Relaxed surfaces of Sc6Ir5Zn (Immm)

Miller indices refer to the conventional cell with roughly a = 4.6 Å, b = 6.4 Å, c = 13.9 Å. A slab's termination, or an adsorbate's site, needn't be the most stable one. Unless it was free, the lattice is the bulk crystal's, which may come from another functional.

A (112) slab (40 Ir, 48 Sc and 8 Zn atoms), relaxed in r2SCAN:
96
Lattice="7.9303 0 0 2.5021 15.5226 0 0 0 27.9997" pbc="T T F"
Zn 7.554 0.322 7.619
Sc 4.943 1.99 7.846
Sc 6.179 9.728 7.868
Sc 2.039 3.661 8.2
Sc 3.294 11.542 8.166
Ir 7.396 2.83 8.338
Ir 8.616 10.769 8.364
Sc 7.146 5.53 8.626
Ir 4.591 4.46 8.73
Ir 5.829 12.228 8.72
Sc 8.372 13.33 8.668
Ir 3.064 14.023 9.202
Ir 1.871 6.123 9.255
Sc 4.508 7.138 9.318
Sc 5.706 14.922 9.3
Ir 5.859 0.336 9.68
Ir 7.098 8.087 9.66
Sc 1.863 8.896 9.717
Sc 0.697 1.2 9.949
Ir 3.304 2.056 10.122
Ir 4.507 9.828 10.07
Sc 5.925 3.011 10.536
Sc 7.174 10.782 10.533
Zn 8.525 3.955 10.589
Zn 1.888 11.657 10.575
Sc 3.294 4.746 11.028
Sc 4.547 12.511 11.016
Ir 5.92 5.688 11.285
Ir 7.15 13.46 11.289
Sc 8.545 6.584 11.505
Sc 9.787 14.315 11.536
Ir 3.243 7.457 11.783
Ir 4.504 15.175 11.83
Sc 5.842 8.353 12.041
Sc 4.594 0.574 12.073
Ir 7.283 1.433 12.405
Ir 8.54 9.209 12.365
Sc 1.995 2.34 12.63
Sc 3.233 10.096 12.595
Ir 4.612 3.231 12.958
Ir 5.851 10.995 12.954
Sc 7.255 4.114 13.181
Sc 8.504 11.868 13.189
Ir 1.948 5.018 13.45
Ir 3.2 12.76 13.461
Sc 4.562 5.922 13.709
Sc 5.818 13.656 13.74
Zn 7.23 6.803 13.978
Zn 8.488 14.552 14.022
Sc 1.969 7.699 14.26
Sc 3.224 15.434 14.29
Ir 3.337 0.815 14.549
Ir 4.587 8.595 14.538
Sc 5.96 1.719 14.819
Sc 7.214 9.487 14.81
Ir 0.672 2.602 15.041
Ir 1.936 10.36 15.045
Sc 3.289 3.493 15.37
Sc 4.553 11.26 15.405
Ir 5.932 4.4 15.594
Ir 7.178 12.147 15.635
Sc 8.621 5.259 15.926
Sc 9.875 13.002 15.959
Ir 3.283 6.18 16.17
Ir 4.544 13.898 16.217
Sc 5.93 7.041 16.464
Sc 7.172 14.772 16.494
Ir 7.295 0.145 16.715
Ir 8.567 7.895 16.711
Sc 1.991 1.087 16.972
Sc 3.239 8.845 16.983
Zn 4.691 1.878 17.41
Zn 5.899 9.698 17.425
Sc 7.29 2.822 17.463
Sc 8.543 10.574 17.467
Ir 1.981 3.777 17.878
Ir 3.28 11.527 17.929
Sc 4.587 4.633 18.05
Ir 7.356 5.497 18.32
Sc 5.924 12.459 18.283
Ir 8.619 13.269 18.34
Sc 2.081 6.433 18.7
Sc 3.279 14.217 18.682
Ir 5.916 15.232 18.744
Ir 4.723 7.332 18.798
Ir 0.694 1.373 19.27
Sc 7.345 8.025 19.332
Ir 1.957 9.128 19.279
Sc 6.069 0.303 19.374
Ir 7.102 10.587 19.635
Ir 5.819 3.003 19.662
Sc 3.245 2.172 19.8
Sc 4.493 9.814 19.834
Sc 9.538 11.628 20.132
Sc 8.272 3.843 20.153
Zn 5.661 5.511 20.381

A (123) slab (25 Ir, 30 Sc and 5 Zn atoms), relaxed in r2SCAN:
60
Lattice="7.9303 0 0 -0.0718 11.1686 0 0 0 24.0381" pbc="T T F"
Sc 4.627 1.04 7.297
Sc 7.351 10.411 7.298
Sc 2.029 2.896 7.414
Sc 7.266 4.601 7.435
Sc 4.537 6.51 7.436
Zn 7.363 7.504 7.486
Sc 2.154 8.542 7.453
Ir 2.057 0.12 7.636
Ir 4.649 3.802 7.65
Ir 1.922 5.717 7.622
Ir 7.278 1.876 7.693
Ir 4.757 9.456 7.667
Zn 6.016 0.07 9.623
Sc 5.974 2.87 9.737
Ir 0.678 3.792 9.741
Sc 3.289 4.734 9.72
Ir 5.987 5.676 9.714
Ir 3.332 7.524 9.735
Sc 5.957 8.435 9.728
Ir 0.652 9.349 9.688
Sc 3.288 10.322 9.747
Sc 0.753 1.004 9.759
Ir 3.352 1.946 9.771
Sc 0.713 6.576 9.754
Ir 2.038 0.054 12.032
Sc 4.663 0.963 12.042
Ir 7.296 1.915 12.01
Sc 1.99 2.844 12.028
Zn 4.659 3.787 12.019
Sc 7.329 4.73 12.01
Ir 2.022 5.659 12.028
Sc 4.656 6.611 11.997
Ir 7.28 7.52 12.006
Sc 1.97 8.453 12.01
Ir 4.623 9.371 12.019
Sc 7.277 10.289 12.028
Ir 5.986 0.049 14.303
Sc 0.676 0.998 14.284
Ir 3.331 1.898 14.324
Sc 6.03 2.84 14.318
Ir 0.71 3.782 14.297
Sc 3.345 4.704 14.301
Ir 5.966 5.628 14.267
Sc 0.635 6.57 14.279
Sc 5.959 8.42 14.291
Sc 3.289 10.307 14.31
Zn 3.303 7.504 14.415
Ir 0.664 9.393 14.35
Ir 2.04 5.698 16.345
Ir 7.396 1.857 16.416
Ir 4.669 3.772 16.388
Ir 7.262 7.454 16.402
Ir 4.49 9.287 16.371
Zn 1.955 0.07 16.552
Sc 4.781 1.064 16.602
Sc 2.053 2.973 16.603
Sc 7.29 4.678 16.624
Sc 7.093 10.201 16.585
Sc 4.692 6.534 16.741
Sc 1.896 8.331 16.74

A (011) slab (20 Ir, 24 Sc and 4 Zn atoms), relaxed in r2SCAN:
48
Lattice="7.9303 0 0 -2.6456 8.7705 0 0 0 26.4923" pbc="T T F"
Zn 3.506 1.06 7.365
Sc 0.871 2.693 8
Sc -0.469 6.999 7.99
Ir 3.334 3.269 8.622
Ir 1.911 7.873 8.616
Sc 5.863 4.129 8.9
Sc 4.504 8.568 8.878
Ir 1.798 0.542 9.347
Ir 0.519 4.946 9.395
Sc 3.205 5.751 9.663
Sc 4.592 1.38 9.892
Ir 5.899 6.568 10.242
Ir 7.265 2.191 10.29
Sc 2.001 2.997 10.845
Sc 0.652 7.376 10.837
Ir 4.606 3.806 11.316
Ir 3.29 8.139 11.304
Sc 0.606 0.173 11.739
Sc -0.715 4.58 11.759
Ir 3.254 0.984 12.318
Ir 1.948 5.372 12.274
Sc 5.888 1.782 12.748
Sc 4.555 6.152 12.705
Zn 0.635 2.568 13.229
Zn -0.707 6.979 13.263
Sc 1.97 7.765 13.745
Sc 3.304 3.395 13.787
Ir 5.91 4.174 14.218
Ir 4.604 8.562 14.174
Sc 0.644 4.967 14.734
Sc 1.968 0.603 14.754
Ir 4.569 1.408 15.189
Ir 3.253 5.741 15.176
Sc 5.858 6.55 15.647
Sc 7.207 2.171 15.655
Ir 0.593 7.356 16.203
Ir 1.959 2.979 16.25
Sc 3.267 8.167 16.6
Sc 4.654 3.795 16.829
Ir 0.775 0.234 17.145
Ir -0.59 4.601 17.098
Sc 3.354 0.979 17.614
Sc 1.995 5.418 17.593
Ir 5.948 1.674 17.876
Ir 4.525 6.278 17.87
Sc 0.398 2.548 18.502
Sc -0.942 6.854 18.493
Zn 4.352 8.487 19.127

A (015) slab (25 Ir, 30 Sc and 5 Zn atoms), relaxed in r2SCAN with the first 22 atoms held:
60
Lattice="4.5804 0 0 2.2902 17.3948 0 0 0 27.3144" pbc="T T F"
Sc 2.29 0.541 11.473
Ir 4.58 12.641 11.671
Sc 4.58 7.313 11.868
Ir 4.58 2.031 12.072
Sc 2.29 14.111 12.275
Zn 2.29 8.801 12.51
Sc 2.29 3.49 12.745
Ir 4.58 15.57 12.947
Sc 4.58 10.288 13.151
Ir 4.58 4.96 13.349
Sc 2.29 17.06 13.547
Ir 2.29 11.734 13.775
Sc 2.29 6.408 14.003
Ir 2.29 1.114 14.201
Sc 4.58 13.18 14.398
Ir 4.58 7.898 14.602
Sc 4.58 2.583 14.805
Zn 2.29 14.668 15.04
Sc 2.29 9.357 15.275
Ir 2.29 4.042 15.477
Sc 4.58 16.155 15.681
Ir 4.58 10.827 15.879
Zn 4.58 14.619 7.656
Sc 4.58 9.035 7.791
Zn 2.29 2.47 7.963
Ir 4.58 3.874 8.142
Sc 2.29 16.092 8.146
Sc 2.29 5.37 8.523
Ir 2.29 10.497 8.467
Ir 4.58 17.374 8.839
Sc 4.58 12.053 8.883
Ir 4.58 6.819 9.234
Sc 4.58 1.534 9.406
Ir 2.29 13.643 9.528
Sc 2.29 8.227 9.74
Sc 4.58 15.026 10.262
Ir 4.58 9.715 10.44
Sc 4.58 4.365 10.612
Ir 2.29 16.506 10.832
Sc 2.29 11.222 10.983
Ir 2.29 5.876 11.27
Sc 4.58 5.453 16.111
Ir 4.58 0.179 16.284
Sc 2.29 12.235 16.559
Ir 2.29 6.949 16.708
Sc 2.29 1.704 16.949
Ir 4.58 13.715 17.111
Sc 4.58 8.426 17.331
Sc 2.29 15.2 17.816
Ir 2.29 9.82 17.914
Sc 2.29 4.552 18.201
Ir 4.58 16.606 18.317
Ir 4.58 6.044 18.68
Sc 4.58 11.259 18.694
Sc 4.58 0.658 19.032
Ir 2.29 12.882 19.069
Sc 2.29 7.522 19.309
Ir 2.29 2.16 19.412
Zn 4.58 3.537 19.587
Sc 4.58 14.333 19.736

A (112) slab (20 Ir, 24 Sc and 4 Zn atoms), relaxed in r2SCAN with the first 18 atoms held:
48
Lattice="7.8615 0 0 -1.262 7.8293 0 0 0 27.7205" pbc="T T F"
Sc 0.018 7.393 11.532
Ir 0 2.016 11.814
Sc 6.556 4.465 12.074
Ir 5.265 6.944 12.362
Sc 5.236 1.595 12.651
Ir 3.931 4.044 12.91
Sc 2.651 6.496 13.193
Ir 2.596 1.12 13.446
Sc 1.305 3.575 13.721
Zn 0 6.059 14
Sc -0.043 0.715 14.279
Ir 6.527 3.17 14.554
Sc 5.211 5.623 14.807
Ir 5.193 0.246 15.089
Sc 3.887 2.695 15.349
Ir 2.596 5.174 15.637
Sc 1.305 7.654 15.925
Ir 1.262 2.273 16.185
Zn 6.368 7.388 7.61
Sc 5.114 4.539 7.84
Sc 3.863 1.395 8.18
Ir 3.899 6.845 8.314
Sc 1.281 6.148 8.634
Ir 2.72 3.792 8.715
Ir 1.416 0.791 9.187
Sc 0.08 3.267 9.296
Ir 6.621 5.725 9.653
Sc 6.56 0.496 9.921
Ir 5.296 2.923 10.113
Sc 3.941 5.369 10.507
Zn 2.594 7.797 10.581
Sc 2.646 2.494 11.007
Ir 1.296 4.93 11.271
Sc -0.021 4.726 16.481
Ir 6.565 7.191 16.701
Sc 6.479 1.795 16.978
Zn 5.176 4.278 17.381
Sc 3.936 6.753 17.474
Ir 3.82 1.396 17.897
Sc 2.483 3.862 18.252
Ir 1.279 6.401 18.308
Sc 1.181 0.985 18.662
Ir -0.224 3.419 18.733
Ir 6.407 0.461 19.284
Sc 6.659 5.943 19.333
Ir 4.161 5.315 19.627
Sc 5.26 2.843 19.808
Sc 2.732 7.551 20.124

A (134) slab (35 Ir, 42 Sc and 7 Zn atoms), relaxed in r2SCAN with the first 32 atoms held:
84
Lattice="7.9303 0 0 -1.3945 15.0897 0 0 0 26.5547" pbc="T T F"
Ir 1.943 5.703 11.091
Sc 7.242 4.774 11.258
Ir 4.618 3.865 11.383
Sc 1.992 2.942 11.539
Ir 7.269 2.024 11.661
Sc 4.615 1.107 11.783
Ir 1.99 0.184 11.94
Sc 5.901 14.364 12.064
Ir 3.27 13.435 12.231
Sc 0.641 12.52 12.367
Zn 5.91 11.594 12.503
Sc 3.25 10.668 12.64
Ir 0.62 9.752 12.776
Sc 5.919 8.823 12.942
Ir 3.295 7.914 13.067
Sc 0.669 6.991 13.223
Ir 5.946 6.073 13.345
Sc 3.293 5.155 13.468
Ir 0.667 4.233 13.624
Sc 5.973 3.323 13.749
Ir 3.342 2.394 13.915
Sc 0.712 1.479 14.051
Zn 5.982 0.553 14.188
Sc 1.927 14.717 14.324
Ir -0.702 13.801 14.46
Sc 4.596 12.872 14.627
Ir 1.972 11.963 14.751
Sc -0.653 11.04 14.908
Ir 4.623 10.122 15.03
Sc 1.97 9.204 15.152
Ir -0.656 8.282 15.308
Sc 4.65 7.372 15.433
Sc 5.568 13.498 7.626
Zn 4.355 0.188 7.683
Sc 0.575 11.756 7.897
Ir 3.105 12.697 7.967
Sc 3.256 9.958 8.09
Ir 5.884 10.944 8.209
Sc 5.875 8.132 8.257
Sc 0.747 6.407 8.522
Ir 0.574 9.064 8.517
Ir 3.317 7.267 8.737
Sc 3.472 4.528 8.966
Ir 6.086 5.481 9.051
Sc 5.92 2.585 9.24
Zn 0.723 3.632 9.165
Sc 0.764 0.741 9.529
Ir 3.385 1.745 9.494
Ir 4.68 14.97 9.688
Sc 1.901 14.02 9.841
Ir -0.736 13.124 9.937
Sc 4.508 12.156 10.13
Ir 1.91 11.241 10.277
Sc -0.713 10.326 10.394
Ir 4.594 9.413 10.556
Zn -0.664 7.522 10.713
Sc 1.991 8.488 10.689
Sc 4.599 6.65 10.967
Ir 2.011 6.467 15.636
Sc 7.286 5.508 15.724
Sc 1.966 3.664 15.998
Zn 4.623 4.624 15.98
Ir 7.287 2.749 16.131
Sc 4.671 1.818 16.295
Ir 2.065 0.891 16.392
Sc 7.384 0.004 16.547
Ir 3.276 14.116 16.758
Ir 5.822 12.295 16.965
Sc 0.586 13.133 17.023
Ir 0.664 10.338 17.126
Sc 3.236 11.41 17.126
Zn 3.253 8.539 17.527
Sc 6.007 9.603 17.452
Ir 5.808 6.689 17.646
Sc 0.498 7.623 17.727
Ir 0.633 4.919 17.952
Ir 3.392 3.122 18.162
Sc 3.214 5.767 18.165
Sc 6.006 4.023 18.428
Ir 6.018 1.194 18.491
Sc 0.717 2.262 18.587
Ir -0.545 14.781 18.716
Sc 3.412 0.449 18.795
Sc 4.909 13.708 18.995

A (100) slab (25 Ir, 30 Sc and 5 Zn atoms), relaxed in r2SCAN:
60
Lattice="6.3893 0 0 0 13.7753 0 0 0 24.0609" pbc="T T F"
Sc 1.557 0 7.272
Sc 4.833 0 7.272
Sc 1.639 4.457 7.431
Sc 4.75 4.457 7.431
Zn 0 6.888 7.42
Sc 1.639 9.319 7.431
Sc 4.75 9.319 7.431
Ir 0 2.268 7.63
Ir 3.195 6.888 7.589
Ir 0 11.507 7.63
Ir 3.195 2.203 7.673
Ir 3.195 11.572 7.673
Zn 3.195 0 9.598
Ir 0 0 9.747
Ir 0 4.63 9.721
Ir 3.195 4.588 9.737
Sc 1.644 6.888 9.696
Sc 4.745 6.888 9.696
Ir 0 9.145 9.721
Ir 3.195 9.187 9.737
Sc 1.576 2.299 9.759
Sc 4.813 2.299 9.759
Sc 1.576 11.476 9.759
Sc 4.813 11.476 9.759
Sc 1.58 0 12.03
Sc 4.809 0 12.03
Ir 0 2.302 12.03
Ir 3.195 2.283 12.03
Sc 1.612 4.572 12.03
Sc 4.777 4.572 12.03
Zn 0 6.888 12.03
Ir 3.195 6.888 12.03
Sc 1.612 9.203 12.03
Sc 4.777 9.203 12.03
Ir 0 11.474 12.03
Ir 3.195 11.493 12.03
Ir 0 0 14.314
Sc 1.576 2.299 14.302
Sc 4.813 2.299 14.302
Ir 0 4.63 14.34
Ir 3.195 4.588 14.323
Ir 0 9.145 14.34
Ir 3.195 9.187 14.323
Sc 1.576 11.476 14.302
Sc 4.813 11.476 14.302
Sc 1.644 6.888 14.365
Sc 4.745 6.888 14.365
Zn 3.195 0 14.462
Ir 3.195 2.203 16.388
Ir 0 2.268 16.431
Ir 0 11.507 16.431
Ir 3.195 11.572 16.388
Ir 3.195 6.888 16.472
Sc 1.639 4.457 16.63
Sc 4.75 4.457 16.63
Zn 0 6.888 16.641
Sc 1.639 9.319 16.63
Sc 4.75 9.319 16.63
Sc 1.557 0 16.789
Sc 4.833 0 16.789

A (121) slab (20 Ir, 24 Sc and 4 Zn atoms), relaxed in r2SCAN:
48
Lattice="7.9303 0 0 -2.7109 9.8743 0 0 0 24.3448" pbc="T T F"
Sc 6.206 6.257 7.487
Sc 3.323 1.408 7.555
Ir 4.337 4.001 7.702
Ir -0.836 8.755 7.742
Sc 4.584 9.253 8.117
Zn 3.454 6.594 8.233
Sc 1.828 4.178 8.27
Ir 0.751 1.692 8.548
Sc 6.026 2.315 8.957
Sc 0.723 7.202 9.137
Ir 2.042 9.691 9.223
Ir -0.596 4.741 9.267
Ir 3.335 2.513 10.039
Ir -2.033 7.413 9.998
Sc 2.059 0.016 10.09
Sc 4.651 4.944 10.062
Zn 7.241 0.456 10.736
Sc 0.715 2.89 10.905
Ir 2.008 5.344 10.887
Sc 3.304 7.803 10.858
Sc 4.645 0.77 11.727
Ir 5.99 3.19 11.709
Ir 0.674 8.122 11.75
Sc -0.651 5.717 11.75
Ir 2.012 1.137 12.635
Sc 3.357 3.557 12.618
Ir 4.618 6.08 12.595
Sc -1.988 8.484 12.595
Sc 7.287 1.437 13.44
Sc 1.988 6.398 13.487
Ir 3.284 8.858 13.457
Zn 0.761 3.87 13.608
Ir 4.667 1.814 14.306
Sc 5.943 4.311 14.255
Ir -0.606 6.788 14.347
Sc 0.64 9.257 14.283
Ir 3.249 4.51 15.122
Ir -2.044 9.46 15.077
Sc 4.568 6.999 15.208
Sc 1.976 2.012 15.388
Ir -0.679 2.635 15.797
Sc 6.174 0.149 16.075
Zn 1.837 7.607 16.112
Sc 0.707 4.948 16.228
Ir 3.666 0.325 16.642
Ir 6.128 5.446 16.603
Sc 4.679 2.919 16.79
Sc -0.915 7.944 16.858

A (101) slab (15 Ir, 18 Sc and 3 Zn atoms), relaxed in r2SCAN with the first 12 atoms held:
36
Lattice="6.3893 0 0 -3.1946 7.2584 0 0 0 27.2078" pbc="T T F"
Zn 0 5.091 11.796
Ir 3.195 5.091 11.796
Sc 1.589 0.032 12.528
Sc 4.801 0.032 12.528
Ir 3.195 2.194 13.247
Ir 0 2.206 13.251
Sc -1.62 4.368 13.97
Sc 1.62 4.368 13.97
Ir 0 6.53 14.689
Ir 3.195 6.542 14.693
Sc 1.606 1.445 15.411
Sc 4.783 1.445 15.411
Zn -1.642 4.51 7.205
Ir 3.293 6.666 7.728
Sc 1.554 1.53 8.201
Sc 4.833 1.519 8.222
Ir 3.188 3.537 8.98
Ir -0.036 3.564 9.018
Sc 1.599 5.772 9.438
Sc -1.598 5.848 9.611
Ir 3.202 0.717 10.331
Ir -0.009 0.72 10.372
Sc 1.608 2.888 11.079
Sc 4.766 2.893 11.074
Zn 0 3.596 16.234
Ir 3.194 3.592 16.171
Sc -1.612 5.838 16.808
Sc 1.613 5.836 16.808
Ir -0.001 0.78 17.669
Ir 3.196 0.775 17.673
Sc 1.624 2.927 18.463
Sc 4.768 2.924 18.462
Ir 0 5.086 18.793
Ir 3.197 5.117 18.846
Sc -1.598 7.015 19.641
Sc 1.597 7.01 19.642

A (001) slab (10 Ir, 12 Sc and 2 Zn atoms), relaxed in r2SCAN with the first 8 atoms held:
24
Lattice="4.5804 0 0 0 6.3893 0 0 0 26.3965" pbc="T T F"
Sc 0 1.606 12.019
Ir 2.29 3.195 12.046
Sc 0 4.783 12.019
Ir 2.29 0 12.059
Zn 0 0 14.338
Sc 2.29 1.62 14.338
Ir 0 3.195 14.338
Sc 2.29 4.769 14.338
Sc 0 1.487 7.412
Sc 0 4.902 7.412
Zn 2.29 3.195 7.475
Ir 2.29 0 7.642
Ir 0 0 9.732
Ir 0 3.195 9.667
Sc 2.29 1.572 9.771
Sc 2.29 4.817 9.771
Ir 2.29 0 16.603
Ir 2.29 3.195 16.621
Sc 0 1.609 16.68
Sc 0 4.78 16.68
Ir 0 0 18.765
Ir 0 3.195 18.759
Sc 2.29 1.613 18.968
Sc 2.29 4.776 18.968

A (127) slab (35 Ir, 42 Sc and 7 Zn atoms), relaxed in r2SCAN with the first 32 atoms held:
84
Lattice="11.1689 0 0 -3.6041 11.4693 0 0 0 25.9047" pbc="T T F"
Zn 0 4.136 11.125
Sc 2.805 4.121 11.136
Ir 5.584 4.136 11.125
Sc 8.364 4.151 11.114
Sc -0.868 11.076 11.627
Sc 4.727 11.065 11.636
Ir 1.929 11.094 11.663
Ir 7.514 11.087 11.653
Sc -0.919 6.582 12.188
Ir 1.878 6.552 12.161
Sc 4.676 6.57 12.197
Ir 7.463 6.56 12.171
Ir 1.828 2.041 12.699
Zn 7.412 2.041 12.699
Sc 10.217 2.026 12.71
Sc 4.607 2.056 12.688
Ir -1.828 8.999 13.237
Sc 0.97 8.97 13.21
Ir 3.757 8.992 13.227
Sc 6.544 8.981 13.201
Ir 3.706 4.465 13.744
Ir 9.29 4.457 13.734
Sc 0.919 4.475 13.77
Sc 6.493 4.487 13.762
Sc -2.754 11.43 14.261
Zn 0.051 11.415 14.272
Sc 2.856 11.4 14.283
Ir 5.635 11.415 14.272
Ir 0 6.896 14.801
Sc 2.787 6.886 14.774
Ir 5.584 6.904 14.811
Sc 8.382 6.874 14.783
Sc 2.391 1.356 7.606
Sc 8.255 1.45 7.581
Ir -0.301 1.605 7.753
Zn 7.632 8.405 8.023
Sc 4.641 8.606 7.965
Sc -0.722 8.386 8.051
Sc -1.038 4 8.344
Ir 1.959 8.369 8.269
Sc 4.686 3.717 8.521
Ir 1.808 3.721 8.727
Ir 7.404 3.726 8.679
Sc 1.127 10.8 8.996
Sc 6.676 10.861 8.982
Ir -1.69 10.731 9.1
Ir 3.902 10.817 9.109
Zn 3.789 6.281 9.433
Sc 0.986 6.238 9.478
Sc 6.651 6.196 9.491
Ir -1.759 6.344 9.608
Ir 3.707 1.695 10.022
Sc 0.867 1.709 10.138
Sc 6.467 1.699 10.059
Ir 9.267 1.746 10.159
Ir 5.667 8.625 10.507
Sc -2.713 8.673 10.638
Ir 0.075 8.668 10.604
Sc 2.851 8.691 10.646
Ir -0.032 2.369 15.274
Sc 2.749 2.403 15.295
Ir 5.536 2.353 15.28
Sc 8.337 2.38 15.321
Ir 1.805 9.29 15.814
Sc 4.761 9.279 15.823
Sc -0.979 9.308 15.869
Ir 1.712 4.816 16.285
Ir 7.276 4.793 16.333
Sc -1.06 4.777 16.434
Sc 4.513 4.815 16.384
Ir 1.769 0.275 16.739
Ir 7.257 0.349 16.825
Sc 10.149 0.19 16.881
Sc 4.563 0.221 17.058
Ir -1.855 7.284 17.182
Sc 0.929 7.197 17.3
Sc 6.607 7.289 17.369
Ir 9.402 2.573 17.618
Ir 3.785 2.657 17.628
Sc 0.91 2.666 17.822
Sc 6.47 2.692 17.863
Zn -2.907 9.603 17.937
Zn 3.082 9.622 18.009
Ir 5.652 9.611 18.155

A (011) slab (10 Ir, 12 Sc and 2 Zn atoms), relaxed in r2SCAN with the first 10 atoms held:
24
Lattice="4.5804 0 0 2.2902 7.5924 0 0 0 26.0108" pbc="T T F"
Sc 2.29 2.772 10.814
Ir 2.29 5.514 11.312
Sc 4.58 0.663 11.777
Ir 4.58 3.411 12.287
Sc 4.58 6.158 12.765
Zn 2.29 1.344 13.246
Sc 2.29 4.123 13.728
Ir 2.29 6.869 14.205
Sc 4.58 2.026 14.716
Ir 4.58 4.767 15.18
Zn 4.58 3.732 7.391
Sc 2.29 1.557 7.975
Ir 2.29 4.074 8.538
Sc 2.29 6.776 8.883
Ir 4.58 1.926 9.352
Sc 4.58 4.824 9.857
Ir 4.58 7.583 10.279
Sc 4.58 7.513 15.654
Ir 2.29 2.71 16.203
Sc 2.29 5.544 16.74
Ir 4.58 0.78 17.14
Sc 4.58 3.466 17.56
Ir 4.58 6.167 17.807
Sc 2.29 1.152 18.473
